Relaxed point defects in YAlSe3 (P21/c)

Each is one defect in a periodic cell, named by the atoms that it adds and removes. Nearby atoms may have rearranged, and its site needn't be the most stable one. Unless it was free, the lattice is the bulk crystal's, which may come from another functional.

Se in place of one Al atom (Al15Se49Y16, charge +3), loosely relaxed in r2SCAN+rVV10:
80
Lattice="11.1963 0 7.2719 -1.9168 -11.6059 6.7264 1.9168 -11.6059 -6.7264" pbc="T T T"
Se 3.128 -13.253 -4.284
Se 2.77 -9.264 -3.448
Se 6.184 -11.899 -2.185
Al 1.088 -9.874 -1.842
Y 3.527 -6.606 -1.743
Y 3.835 -13.504 -1.542
Se 7.818 -13.211 -0.996
Al 6.457 -9.753 -1.034
Se 2.07 -4.054 -1.01
Se 2.119 -15.69 -0.92
Se 1.658 -11.943 -0.879
Se 8.764 -9.882 -0.553
Se 1.804 -19.926 -0.081
Se 1.749 -8.329 -0.103
Se 4.728 -17.574 0.769
Se 4.602 -6.008 0.812
Se 5.144 -9.807 0.962
Y 2.549 -22.506 1.298
Se 4.448 -13.398 1.327
Se 11.533 -11.213 1.421
Al 0.152 -7.501 1.5
Al 0.173 -19.292 1.585
Y 2.507 -10.821 1.62
Y 2.895 -4.018 1.683
Y 2.885 -15.84 1.817
Se 6.852 -13.569 1.962
Al 5.376 -19.34 2.161
Y 9.25 -9.829 2.21
Al 5.333 -7.743 2.192
Y 9.693 -16.637 2.332
Se 1.235 -13.422 2.333
Al 12.025 -13.289 2.358
Se 0.588 -5.406 2.442
Se 0.582 -17.185 2.519
Se 7.669 -7.519 2.73
Se 7.683 -18.987 2.765
Se 6.981 -3.956 2.761
Se 6.956 -15.653 3.161
Se 0.846 -9.003 3.268
Se 7.208 -11.709 3.372
Se 10.374 -14.035 3.969
Se 4.086 -19.571 4.205
Se 3.648 -11.431 4.158
Se 4.272 -7.643 4.363
Se 3.479 -4.148 4.439
Se 3.487 -15.827 4.559
Se 10.591 -17.691 4.812
Se 10.455 -6.12 4.84
Al 5.814 -3.878 4.817
Al -0.763 -9.795 4.863
Se 9.978 -9.844 4.924
Y 1.653 -6.517 4.905
Y 1.99 -13.438 5.076
Al 5.746 -15.553 5.295
Y 8.318 -19.117 5.528
Y 8.083 -7.445 5.501
Al 4.392 -9.714 5.553
Y 8.738 -0.586 5.564
Al 11.038 -15.584 5.705
Se -0.357 -11.966 5.664
Al 10.971 -4.009 5.701
Y 8.681 -12.34 5.856
Se 6.743 -9.92 6.091
Se 6.034 -13.44 6.311
Se 6.442 -17.379 6.531
Se 6.508 -5.345 6.504
Se 9.419 -14.895 7.335
Se 9.356 -3.153 7.312
Se 3.26 -9.776 7.678
Se 2.523 -13.239 7.851
Se 9.065 -7.485 8.172
Se 9.087 -19.197 8.265
Se 9.666 -11.233 8.256
Al 4.88 -13.444 8.41
Y 7.345 -9.739 8.843
Y 7.679 -16.716 9.051
Al 10.114 -13.38 9.086
Se 5.651 -11.685 9.748
Se 8.436 -14.117 10.646
Se 8.161 -9.742 11.548

Se in place of one Al atom (Al15Se49Y16, charge +1), loosely relaxed in r2SCAN+rVV10:
80
Lattice="11.1963 0 7.2719 -1.9168 -11.6059 6.7264 1.9168 -11.6059 -6.7264" pbc="T T T"
Se 3.089 -13.365 -4.357
Se 2.74 -9.124 -3.422
Se 5.643 -11.462 -2.596
Al 1.096 -9.842 -1.817
Y 3.533 -6.534 -1.784
Y 3.88 -13.36 -1.648
Al 6.319 -9.693 -1.222
Se 2.127 -15.642 -0.985
Se 2.12 -4.049 -0.972
Se 1.572 -11.941 -0.896
Se 8.042 -13.342 -0.663
Se 8.644 -9.897 -0.606
Se 1.808 -19.905 -0.051
Se 1.771 -8.313 -0.074
Se 4.722 -17.516 0.766
Se 4.688 -5.961 0.761
Se 5.16 -9.762 0.904
Se 4.346 -13.29 1.155
Se 11.495 -11.271 1.472
Y 2.604 -22.493 1.566
Al 0.161 -19.21 1.563
Y 2.559 -10.85 1.581
Al 0.165 -7.571 1.558
Y 2.896 -15.699 1.748
Y 2.962 -4.044 1.746
Se 6.885 -13.551 1.778
Al 5.354 -19.297 2.142
Y 9.217 -9.822 2.136
Al 5.351 -7.722 2.146
Y 9.658 -16.719 2.32
Al 12.004 -13.377 2.346
Se 1.171 -13.37 2.376
Se 0.641 -5.462 2.447
Se 0.6 -17.096 2.464
Se 7.68 -19.06 2.756
Se 7.674 -7.509 2.765
Se 7.001 -3.977 2.918
Se 7.034 -15.641 3.143
Se 7.337 -11.728 3.263
Se 0.838 -9.08 3.31
Se 10.361 -14.104 3.958
Se 3.715 -11.464 4.136
Se 4.181 -19.273 4.249
Se 4.215 -7.659 4.277
Se 3.503 -15.713 4.503
Se 3.53 -4.089 4.506
Se 10.575 -17.746 4.823
Se 10.542 -6.156 4.827
Se 9.999 -9.87 4.877
Al -0.786 -9.812 4.926
Y 1.648 -6.501 4.933
Al 5.88 -3.883 5.042
Y 1.958 -13.369 5.106
Al 5.773 -15.515 5.237
Y 8.259 -19.165 5.513
Al 4.394 -9.7 5.51
Y 8.218 -7.546 5.524
Al 11.045 -15.634 5.7
Al 11.036 -4.051 5.72
Y 8.735 -0.684 5.658
Y 8.686 -12.366 5.803
Se -0.343 -11.931 5.81
Se 6.738 -9.944 6.081
Se 6.064 -13.458 6.382
Se 6.474 -17.32 6.526
Se 6.51 -5.598 6.51
Se 9.425 -14.924 7.332
Se 9.411 -3.284 7.327
Se 3.266 -9.735 7.641
Se 2.563 -13.29 7.854
Se 9.074 -19.192 8.238
Se 9.576 -11.277 8.239
Se 9.078 -7.588 8.233
Al 4.879 -13.507 8.484
Y 7.251 -9.834 8.87
Y 7.664 -16.72 9.065
Al 10.083 -13.402 9.086
Se 5.551 -11.748 9.87
Se 8.453 -14.151 10.683
Se 8.136 -9.8 11.575

Se in place of one Al atom (Al15Se49Y16, charge +2, atomic moments summing to 0.6 μB), loosely relaxed in r2SCAN+rVV10:
80
Lattice="11.1963 0 7.2719 -1.9168 -11.6059 6.7264 1.9168 -11.6059 -6.7264" pbc="T T T"
Se 3.084 -13.34 -4.328
Se 2.766 -9.175 -3.417
Se 5.729 -11.504 -2.547
Al 1.103 -9.862 -1.82
Y 3.515 -6.554 -1.768
Y 3.903 -13.402 -1.629
Al 6.345 -9.677 -1.186
Se 2.143 -15.641 -0.958
Se 2.093 -4.046 -0.993
Se 7.941 -13.298 -0.855
Se 1.639 -11.941 -0.866
Se 8.661 -9.898 -0.598
Se 1.752 -8.315 -0.08
Se 1.83 -19.919 -0.042
Se 4.738 -17.521 0.754
Se 4.66 -5.968 0.772
Se 5.153 -9.77 0.914
Se 4.434 -13.34 1.245
Se 11.464 -11.277 1.45
Y 2.641 -22.517 1.545
Al 0.149 -7.551 1.544
Al 0.174 -19.253 1.572
Y 2.543 -10.8 1.614
Y 2.922 -4.038 1.715
Y 2.889 -15.774 1.781
Se 6.857 -13.561 1.867
Al 5.366 -19.29 2.147
Y 9.195 -9.837 2.157
Al 5.346 -7.721 2.153
Y 9.68 -16.711 2.334
Al 11.999 -13.364 2.346
Se 1.223 -13.379 2.353
Se 0.609 -5.444 2.443
Se 0.585 -17.129 2.475
Se 7.674 -7.51 2.748
Se 7.688 -19.017 2.769
Se 7.011 -3.993 2.837
Se 6.973 -15.63 3.14
Se 7.22 -11.726 3.333
Se 0.828 -9.052 3.305
Se 10.359 -14.094 3.965
Se 4.164 -19.3 4.24
Se 3.681 -11.443 4.154
Se 4.235 -7.651 4.298
Se 3.486 -15.734 4.53
Se 3.52 -4.119 4.465
Se 10.597 -17.74 4.832
Se 10.521 -6.153 4.833
Se 10 -9.878 4.884
Al -0.776 -9.814 4.933
Y 1.645 -6.502 4.919
Al 5.874 -3.89 4.933
Y 1.949 -13.379 5.104
Al 5.745 -15.518 5.272
Y 8.3 -19.172 5.528
Al 4.398 -9.693 5.525
Y 8.183 -7.513 5.514
Y 8.719 -0.669 5.622
Al 11.059 -15.624 5.705
Al 11.003 -4.039 5.708
Y 8.69 -12.368 5.826
Se -0.343 -11.938 5.815
Se 6.749 -9.937 6.069
Se 6.058 -13.442 6.362
Se 6.499 -17.331 6.508
Se 6.509 -5.511 6.512
Se 9.439 -14.917 7.335
Se 9.372 -3.252 7.315
Se 3.294 -9.739 7.665
Se 2.559 -13.293 7.855
Se 9.604 -11.268 8.242
Se 9.065 -7.568 8.212
Se 9.081 -19.223 8.258
Al 4.887 -13.5 8.46
Y 7.275 -9.808 8.863
Y 7.694 -16.726 9.054
Al 10.114 -13.395 9.084
Se 5.56 -11.726 9.828
Se 8.457 -14.136 10.664
Se 8.151 -9.801 11.562

Y in place of one Se atom (Al16Se47Y17, charge +1), loosely relaxed in r2SCAN+rVV10:
80
Lattice="11.1963 0 7.2719 -1.9168 -11.6059 6.7264 1.9168 -11.6059 -6.7264" pbc="T T T"
Se 3.083 -13.258 -4.315
Se 5.431 -11.396 -2.596
Y 3.156 -9.666 -2.103
Y 3.811 -13.473 -1.523
Y 3.838 -5.997 -1.493
Al 6.416 -9.769 -1.173
Se 2.1 -15.723 -0.938
Se 1.75 -11.719 -0.934
Se 2.074 -3.885 -0.896
Se 8.672 -9.936 -0.554
Se 7.929 -13.429 -0.381
Se 1.732 -7.793 -0.446
Se 1.811 -19.898 -0.217
Se 4.85 -9.606 0.686
Se 4.769 -17.567 0.777
Se 4.784 -5.748 1.077
Se 4.493 -13.47 1.202
Y 2.541 -22.394 1.318
Se 11.543 -11.29 1.422
Al 0.227 -7.531 1.443
Y 2.62 -11.259 1.665
Y 2.854 -15.854 1.768
Al 6.841 -13.53 1.775
Y 2.853 -3.928 1.846
Al 0.363 -19.955 2.022
Al 5.338 -19.34 2.172
Y 9.284 -9.842 2.219
Al 5.301 -7.732 2.187
Y 9.627 -16.739 2.336
Al 12.013 -13.38 2.349
Se 1.122 -13.592 2.421
Se 0.608 -5.473 2.496
Se 0.864 -17.597 2.646
Se 7.635 -7.563 2.681
Se 7.637 -19.15 2.876
Se 7.109 -15.549 3.027
Se 7.426 -11.701 3.11
Se 0.956 -9.155 3.053
Se 7.09 -3.911 3.104
Se 10.41 -14.099 3.986
Se 3.879 -19.478 4.205
Se 3.828 -11.542 4.193
Se 4.262 -7.704 4.355
Se 3.681 -15.562 4.464
Se 3.515 -4.13 4.547
Al 11.759 -8.1 4.639
Se 10.597 -17.776 4.782
Al -0.669 -9.785 4.765
Se 10.346 -6.071 4.776
Se 9.986 -9.729 4.93
Y 1.656 -6.57 4.943
Al 5.997 -15.51 5.143
Y 2.007 -13.354 5.143
Al 5.833 -3.889 5.155
Y 8.012 -7.66 5.477
Y 8.39 -19.238 5.608
Se -0.321 -11.932 5.642
Al 4.383 -9.75 5.579
Al 11.037 -15.68 5.691
Y 8.619 -12.295 5.663
Al 11.032 -3.972 5.694
Y 8.629 -0.74 5.674
Se 6.682 -10.024 6.196
Se 6.433 -17.429 6.403
Se 6.171 -13.555 6.482
Se 6.478 -5.639 6.559
Se 9.427 -14.995 7.319
Se 9.408 -3.299 7.321
Se 3.264 -9.785 7.698
Se 2.584 -13.295 7.885
Se 9.626 -11.327 8.144
Se 9.111 -7.581 8.151
Se 9.241 -19.244 8.32
Al 4.893 -13.526 8.537
Y 7.601 -16.778 8.885
Y 7.334 -9.846 8.923
Al 10.055 -13.432 9.04
Se 5.525 -11.722 9.886
Se 8.426 -14.146 10.644
Se 8.188 -9.873 11.587

Y in place of one Se atom (Al16Se47Y17, charge +3), loosely relaxed in r2SCAN+rVV10:
80
Lattice="11.1963 0 7.2719 -1.9168 -11.6059 6.7264 1.9168 -11.6059 -6.7264" pbc="T T T"
Se 3.137 -13.378 -4.242
Se 2.772 -9.11 -3.418
Se 5.748 -11.491 -2.621
Al 1.1 -9.856 -1.853
Y 3.568 -6.52 -1.788
Y 4.028 -13.326 -1.503
Al 6.391 -9.734 -1.26
Se 1.588 -11.98 -0.991
Se 2.185 -15.577 -0.946
Se 2.102 -4.119 -0.936
Se 8.659 -9.96 -0.531
Se 8.037 -13.488 -0.319
Se 1.827 -19.954 -0.069
Se 1.678 -8.277 -0.129
Se 4.721 -17.566 0.756
Se 4.863 -9.649 0.764
Se 4.772 -5.844 0.755
Se 4.611 -13.099 1.338
Se 11.692 -11.354 1.366
Y 2.293 -10.88 1.485
Al 0.102 -7.556 1.537
Y 2.56 -22.545 1.57
Al 0.267 -19.156 1.569
Y 3.084 -15.605 1.773
Y 2.935 -4.032 1.808
Al 7.157 -13.361 1.959
Y 9.645 -9.748 2.051
Al 5.16 -7.642 2.114
Al 5.344 -19.275 2.215
Y 9.586 -16.737 2.286
Al 12.092 -13.454 2.33
Se 1.229 -13.396 2.4
Se 0.617 -5.458 2.437
Se 0.743 -17.052 2.455
Se 7.694 -19.121 2.719
Se 7.415 -8.196 2.77
Se 7.06 -15.548 3
Se 7.088 -4.047 3.012
Y 5.972 -10.824 3.095
Se 0.774 -9.069 3.281
Se 10.39 -14.093 3.92
Se 3.509 -11.303 4.236
Se 4.131 -7.617 4.3
Se 4.25 -19.251 4.36
Se 3.583 -15.751 4.524
Se 3.562 -4.081 4.543
Se 10.493 -6.167 4.708
Se 10.592 -17.745 4.79
Se 9.978 -9.968 4.831
Al -0.817 -9.852 4.911
Y 1.54 -6.468 4.952
Al 5.918 -15.582 5.128
Al 5.894 -3.903 5.129
Y 1.936 -13.522 5.154
Y 8.259 -19.169 5.454
Y 8.22 -7.585 5.464
Al 11.125 -15.635 5.64
Al 4.248 -9.564 5.697
Al 11.031 -4.099 5.697
Y 8.638 -0.771 5.653
Y 8.773 -12.459 5.833
Se -0.266 -11.955 5.788
Se 6.66 -10.046 5.951
Se 6.125 -13.512 6.313
Se 6.493 -5.719 6.473
Se 6.542 -17.308 6.597
Se 9.554 -14.882 7.318
Se 9.441 -3.355 7.326
Se 3.265 -9.774 7.817
Se 2.611 -13.343 7.852
Se 9.172 -19.065 8.183
Se 9.64 -11.267 8.207
Se 9.031 -7.628 8.171
Al 4.923 -13.613 8.456
Y 7.259 -9.885 8.851
Y 7.823 -16.51 9.003
Al 10.151 -13.378 9.109
Se 5.593 -11.837 9.829
Se 8.529 -14.114 10.698
Se 8.101 -9.86 11.555

Y in place of one Se atom (Al16Se47Y17, charge +5), relaxed in r2SCAN+rVV10:
80
Lattice="11.1963 0 7.2719 -1.9168 -11.6059 6.7264 1.9168 -11.6059 -6.7264" pbc="T T T"
Se 3.203 -13.359 -4.424
Se 2.719 -9.153 -3.438
Se 5.676 -11.426 -2.574
Al 1.033 -9.862 -1.89
Y 3.852 -13.294 -1.715
Y 3.418 -6.712 -1.74
Al 6.298 -9.704 -1.127
Se 2.185 -15.633 -0.995
Se 1.492 -11.95 -0.917
Se 2.163 -4.13 -0.941
Se 8.629 -9.899 -0.548
Se 7.886 -13.528 -0.384
Se 1.654 -8.352 -0.095
Se 1.904 -19.824 -0.033
Al 6.49 -15.401 0.697
Se 4.664 -6.087 0.707
Se 4.856 -17.356 0.855
Se 4.683 -13.605 0.973
Se 5.147 -9.945 1.087
Se 11.484 -11.298 1.483
Y 2.292 -10.708 1.536
Y 2.672 -22.435 1.587
Al 0.261 -19.167 1.57
Al 0.12 -7.468 1.561
Y 2.784 -15.629 1.733
Y 3.108 -4.044 1.759
Y 9.474 -9.535 2.078
Al 5.349 -7.79 2.166
Al 5.424 -19.223 2.279
Y 9.771 -16.608 2.375
Al 12.101 -13.373 2.361
Se 1.219 -13.311 2.395
Se 0.71 -5.379 2.417
Se 0.629 -17.095 2.585
Se 7.751 -18.943 2.703
Se 6.994 -3.963 2.676
Se 7.671 -7.488 2.762
Se 7.309 -15.125 3.056
Se 0.802 -8.937 3.342
Y 5.41 -12.969 3.532
Se 10.483 -14.026 4.026
Se 3.414 -11.241 4.238
Se 4.155 -19.226 4.328
Se 4.3 -7.576 4.345
Se 3.829 -15.258 4.376
Se 3.604 -4.042 4.561
Se 10.619 -17.714 4.828
Se 9.923 -9.865 4.85
Al 6.031 -3.721 4.828
Y 1.685 -6.437 4.876
Se 10.482 -6.17 4.856
Al -0.835 -9.7 4.954
Al 6.094 -15.669 5.135
Y 1.736 -13.39 5.172
Y 8.293 -19.16 5.441
Y 8.108 -7.519 5.521
Al 4.449 -9.567 5.626
Al 11.098 -15.618 5.725
Al 11.056 -4.075 5.744
Y 8.561 -0.725 5.741
Se -0.396 -11.813 5.856
Y 9.071 -12.328 6.048
Se 6.78 -10.058 5.992
Se 6.359 -13.5 6.237
Se 6.453 -5.414 6.505
Se 6.47 -17.389 6.57
Se 9.536 -14.904 7.43
Se 9.456 -3.264 7.352
Se 3.324 -9.616 7.728
Se 2.642 -13.22 7.791
Se 9.206 -19.03 8.145
Se 9.051 -7.521 8.198
Al 4.955 -13.417 8.353
Se 9.718 -11.18 8.447
Y 7.263 -9.788 8.874
Y 7.719 -16.681 9.097
Al 10.098 -13.379 9.227
Se 5.598 -11.751 9.837
Se 8.43 -14.147 10.745
Se 8.089 -9.819 11.602

Y in place of one Se atom (Al16Se47Y17, charge -1), relaxed in r2SCAN+rVV10:
80
Lattice="11.1963 0 7.2719 -1.9168 -11.6059 6.7264 1.9168 -11.6059 -6.7264" pbc="T T T"
Se 3.105 -13.315 -4.356
Se 5.536 -11.44 -2.609
Y 3.384 -9.621 -1.916
Y 3.622 -6.151 -1.746
Y 3.782 -13.414 -1.569
Al 6.484 -9.787 -1.185
Se 2.109 -15.678 -0.974
Se 1.711 -11.706 -0.963
Se 2.058 -3.918 -0.917
Se 8.72 -9.98 -0.546
Se 7.965 -13.471 -0.378
Se 1.717 -7.884 -0.333
Se 1.783 -19.907 -0.154
Se 4.955 -9.673 0.741
Se 4.725 -17.59 0.79
Se 4.769 -5.819 0.855
Se 4.497 -13.39 1.154
Y 2.53 -22.37 1.374
Se 11.541 -11.309 1.44
Al 0.196 -7.562 1.482
Y 2.573 -11.195 1.614
Y 2.896 -15.756 1.748
Al 6.832 -13.498 1.755
Y 2.911 -4.016 1.806
Al 5.259 -7.693 2.139
Al 5.345 -19.343 2.2
Y 9.312 -9.771 2.215
Y 9.57 -16.752 2.331
Se 0.735 -17.319 2.361
Se 1.101 -13.524 2.414
Al 12.02 -13.397 2.357
Al 0.905 -19.75 2.502
Se 0.626 -5.493 2.502
Se 7.574 -7.557 2.733
Se 7.645 -19.125 2.875
Se 7.075 -15.517 3.01
Se 7.446 -11.679 3.084
Se 0.882 -9.179 3.111
Se 7.049 -3.947 3.055
Se 10.392 -14.108 3.981
Se 3.781 -11.525 4.176
Se 4.079 -19.417 4.309
Se 4.168 -7.7 4.292
Se 3.611 -15.603 4.458
Se 3.494 -4.121 4.542
Al 11.931 -8.257 4.673
Se 10.586 -17.754 4.784
Al -0.706 -9.795 4.842
Se 10.453 -6.148 4.781
Se 9.996 -9.764 4.932
Y 1.584 -6.598 4.972
Al 5.913 -15.485 5.113
Y 1.982 -13.369 5.136
Al 5.815 -3.911 5.122
Al 4.358 -9.723 5.546
Y 8.111 -7.659 5.498
Y 8.613 -12.27 5.639
Y 8.381 -19.221 5.656
Al 11.031 -15.663 5.711
Se -0.342 -11.945 5.694
Al 11.018 -4.02 5.704
Y 8.651 -0.751 5.695
Se 6.663 -9.975 6.173
Se 6.448 -17.367 6.379
Se 6.133 -13.518 6.435
Se 6.472 -5.672 6.516
Se 9.392 -14.982 7.313
Se 9.402 -3.335 7.342
Se 3.27 -9.777 7.689
Se 2.573 -13.309 7.878
Se 9.552 -11.339 8.161
Se 9.078 -7.587 8.196
Se 9.131 -19.194 8.307
Al 4.886 -13.544 8.51
Y 7.606 -16.868 8.889
Y 7.283 -9.841 8.92
Al 10.023 -13.443 9.046
Se 5.529 -11.759 9.887
Se 8.408 -14.175 10.664
Se 8.169 -9.875 11.584

Y in place of one Se atom (Al16Se47Y17, charge -3), relaxed in r2SCAN+rVV10:
80
Lattice="11.1963 0 7.2719 -1.9168 -11.6059 6.7264 1.9168 -11.6059 -6.7264" pbc="T T T"
Se 3.099 -13.314 -4.365
Se 5.539 -11.456 -2.587
Al 0.769 -8.196 -2.623
Y 3.403 -9.619 -1.833
Y 3.634 -6.163 -1.758
Y 3.728 -13.408 -1.571
Al 6.478 -9.791 -1.171
Se 2.082 -15.677 -0.965
Se 1.705 -11.707 -0.929
Se 2.035 -3.943 -0.897
Se 8.719 -9.972 -0.543
Se 7.996 -13.478 -0.395
Se 1.717 -7.854 -0.354
Se 1.814 -19.902 -0.19
Se 4.718 -17.568 0.806
Se 4.952 -9.678 0.759
Se 4.753 -5.826 0.858
Se 4.536 -13.425 1.122
Y 2.545 -22.376 1.394
Se 11.523 -11.317 1.458
Al 0.229 -7.562 1.477
Al 6.858 -13.493 1.733
Y 2.651 -11.267 1.663
Y 2.862 -15.741 1.766
Y 2.922 -3.988 1.792
Al 5.245 -7.695 2.142
Al 5.336 -19.325 2.214
Y 9.31 -9.743 2.221
Se 0.76 -17.387 2.339
Y 9.555 -16.77 2.316
Se 1.067 -13.532 2.387
Al 12.001 -13.402 2.388
Al 0.947 -19.809 2.522
Se 0.645 -5.496 2.512
Se 7.553 -7.56 2.767
Se 7.65 -19.122 2.857
Se 7.096 -15.5 3.004
Se 7.039 -3.924 3.024
Se 7.436 -11.659 3.052
Se 0.911 -9.203 3.073
Se 10.372 -14.077 4.025
Se 3.764 -11.561 4.247
Se 4.065 -19.432 4.317
Se 4.143 -7.719 4.285
Se 3.618 -15.614 4.456
Se 3.492 -4.108 4.542
Se 10.46 -6.116 4.738
Se 10.566 -17.737 4.778
Al -0.675 -9.789 4.814
Se 10.044 -9.749 4.923
Y 1.601 -6.578 4.972
Al 5.921 -15.475 5.105
Y 1.931 -13.416 5.073
Al 5.818 -3.913 5.1
Y 8.185 -7.665 5.526
Y 8.37 -19.217 5.639
Y 8.598 -12.197 5.624
Al 4.353 -9.732 5.563
Al 10.997 -15.658 5.739
Se -0.343 -11.928 5.706
Al 11 -4.011 5.72
Y 8.662 -0.719 5.692
Se 6.671 -9.939 6.162
Se 6.395 -17.395 6.346
Se 6.174 -13.521 6.434
Se 6.488 -5.682 6.483
Se 9.346 -15.049 7.353
Se 9.388 -3.344 7.375
Se 3.273 -9.762 7.715
Se 2.575 -13.295 7.837
Se 9.545 -11.366 8.163
Se 9.1 -7.577 8.222
Se 9.118 -19.192 8.274
Al 4.879 -13.515 8.484
Y 7.544 -16.926 8.865
Y 7.312 -9.83 8.895
Al 9.98 -13.478 9.046
Se 5.549 -11.744 9.872
Se 8.388 -14.133 10.72
Se 8.185 -9.857 11.574

Y in place of one Se atom (Al16Se47Y17, charge +2, atomic moments summing to 0.5 μB), relaxed in r2SCAN+rVV10:
80
Lattice="11.1963 0 7.2719 -1.9168 -11.6059 6.7264 1.9168 -11.6059 -6.7264" pbc="T T T"
Se 3.078 -13.268 -4.29
Se 5.437 -11.421 -2.565
Y 3.158 -9.726 -2.063
Y 3.818 -13.512 -1.506
Y 3.844 -6.013 -1.51
Al 6.417 -9.758 -1.174
Se 2.104 -15.748 -0.933
Se 1.754 -11.748 -0.913
Se 2.078 -3.903 -0.896
Se 8.669 -9.92 -0.561
Se 1.713 -7.81 -0.505
Se 7.921 -13.421 -0.387
Se 1.793 -19.976 -0.065
Se 4.833 -9.603 0.671
Se 4.767 -17.583 0.771
Se 4.765 -5.76 1.06
Se 4.508 -13.451 1.208
Y 2.638 -22.524 1.33
Se 11.559 -11.262 1.431
Al 0.214 -7.552 1.456
Y 2.617 -11.264 1.698
Y 2.899 -15.819 1.764
Al 6.86 -13.535 1.778
Y 2.848 -3.938 1.844
Al 0.276 -19.714 1.935
Al 5.354 -19.357 2.154
Y 9.263 -9.852 2.21
Al 5.299 -7.73 2.183
Y 9.646 -16.738 2.339
Al 12.009 -13.364 2.345
Se 1.123 -13.59 2.423
Se 0.62 -5.494 2.491
Se 0.806 -17.456 2.633
Se 7.632 -7.562 2.67
Se 7.645 -19.155 2.858
Se 7.116 -15.559 3.022
Se 7.435 -11.711 3.125
Se 0.93 -9.144 3.131
Se 7.062 -3.909 3.1
Se 10.419 -14.105 3.984
Se 3.835 -19.515 4.144
Se 3.848 -11.566 4.197
Se 4.268 -7.712 4.352
Se 3.691 -15.579 4.467
Se 3.515 -4.155 4.544
Al 11.718 -8.055 4.609
Se 10.619 -17.792 4.792
Al -0.709 -9.812 4.828
Se 10.329 -6.041 4.761
Se 10.027 -9.712 4.905
Y 1.661 -6.575 4.952
Al 6.008 -15.51 5.139
Y 2.016 -13.379 5.129
Al 5.83 -3.889 5.167
Y 8.007 -7.649 5.467
Y 8.374 -19.219 5.58
Al 4.419 -9.764 5.56
Al 11.043 -15.685 5.69
Y 8.635 -12.322 5.673
Se -0.313 -11.964 5.662
Al 11.036 -3.944 5.689
Y 8.625 -0.733 5.682
Se 6.718 -10.03 6.185
Se 6.411 -17.434 6.397
Se 6.181 -13.562 6.493
Se 6.483 -5.638 6.567
Se 9.432 -14.981 7.309
Se 9.41 -3.284 7.319
Se 3.291 -9.798 7.672
Se 2.592 -13.305 7.877
Se 9.651 -11.312 8.135
Se 9.114 -7.585 8.141
Se 9.181 -19.196 8.314
Al 4.907 -13.514 8.547
Y 7.564 -16.722 8.868
Y 7.347 -9.854 8.916
Al 10.057 -13.421 9.037
Se 5.52 -11.708 9.893
Se 8.42 -14.122 10.639
Se 8.175 -9.869 11.598

Y in place of one Se atom (Al16Se47Y17, charge +4, atomic moments summing to 0.5 μB), loosely relaxed in r2SCAN+rVV10:
80
Lattice="11.1963 0 7.2719 -1.9168 -11.6059 6.7264 1.9168 -11.6059 -6.7264" pbc="T T T"
Se 3.186 -13.341 -4.392
Se 2.737 -9.123 -3.425
Se 5.699 -11.403 -2.596
Al 1.075 -9.845 -1.857
Y 3.421 -6.65 -1.776
Y 3.923 -13.287 -1.684
Al 6.313 -9.685 -1.144
Se 2.199 -15.603 -0.993
Se 2.174 -4.084 -0.973
Se 1.586 -11.924 -0.905
Se 8.632 -9.929 -0.573
Se 7.881 -13.565 -0.373
Se 1.713 -8.33 -0.071
Se 1.849 -19.828 -0.035
Se 4.67 -6.052 0.694
Al 6.484 -15.393 0.767
Se 4.843 -17.339 0.864
Se 4.704 -13.578 1.027
Se 5.203 -9.921 1.099
Se 11.458 -11.285 1.473
Y 2.357 -10.715 1.545
Y 2.649 -22.424 1.584
Al 0.173 -19.197 1.561
Al 0.131 -7.487 1.56
Y 2.775 -15.581 1.749
Y 3.067 -4.03 1.74
Y 9.215 -9.806 2.162
Al 5.359 -7.745 2.167
Al 5.44 -19.203 2.289
Al 12.093 -13.359 2.338
Y 9.781 -16.633 2.406
Se 1.184 -13.277 2.396
Se 0.683 -5.384 2.414
Se 0.596 -17.094 2.51
Se 7.028 -3.983 2.717
Se 7.758 -18.968 2.774
Se 7.674 -7.503 2.776
Se 7.304 -15.209 3.092
Se 0.802 -8.965 3.338
Y 5.729 -12.749 3.503
Se 10.504 -14.057 4.005
Se 3.504 -11.252 4.212
Se 4.16 -19.2 4.337
Se 4.243 -7.548 4.311
Se 3.816 -15.27 4.352
Se 3.599 -4.056 4.529
Se 10.633 -17.731 4.877
Se 9.975 -9.814 4.875
Y 1.645 -6.429 4.884
Se 10.517 -6.154 4.872
Al 6.019 -3.776 4.853
Al -0.829 -9.73 4.953
Al 6.028 -15.659 5.14
Y 1.824 -13.368 5.154
Y 8.326 -19.204 5.532
Y 8.156 -7.512 5.533
Al 4.427 -9.524 5.608
Al 11.108 -15.614 5.738
Al 11.066 -4.039 5.719
Y 8.568 -0.751 5.725
Y 8.924 -12.315 5.843
Se -0.357 -11.833 5.857
Se 6.741 -9.984 6.016
Se 6.287 -13.496 6.258
Se 6.439 -5.46 6.535
Se 6.505 -17.376 6.565
Se 9.461 -3.271 7.338
Se 9.492 -14.896 7.372
Se 3.286 -9.577 7.705
Se 2.63 -13.225 7.814
Se 9.057 -7.533 8.222
Se 9.08 -19.222 8.274
Se 9.658 -11.197 8.3
Al 4.939 -13.445 8.379
Y 7.263 -9.811 8.865
Y 7.758 -16.718 9.081
Al 10.072 -13.351 9.135
Se 5.574 -11.757 9.841
Se 8.444 -14.131 10.709
Se 8.102 -9.858 11.59
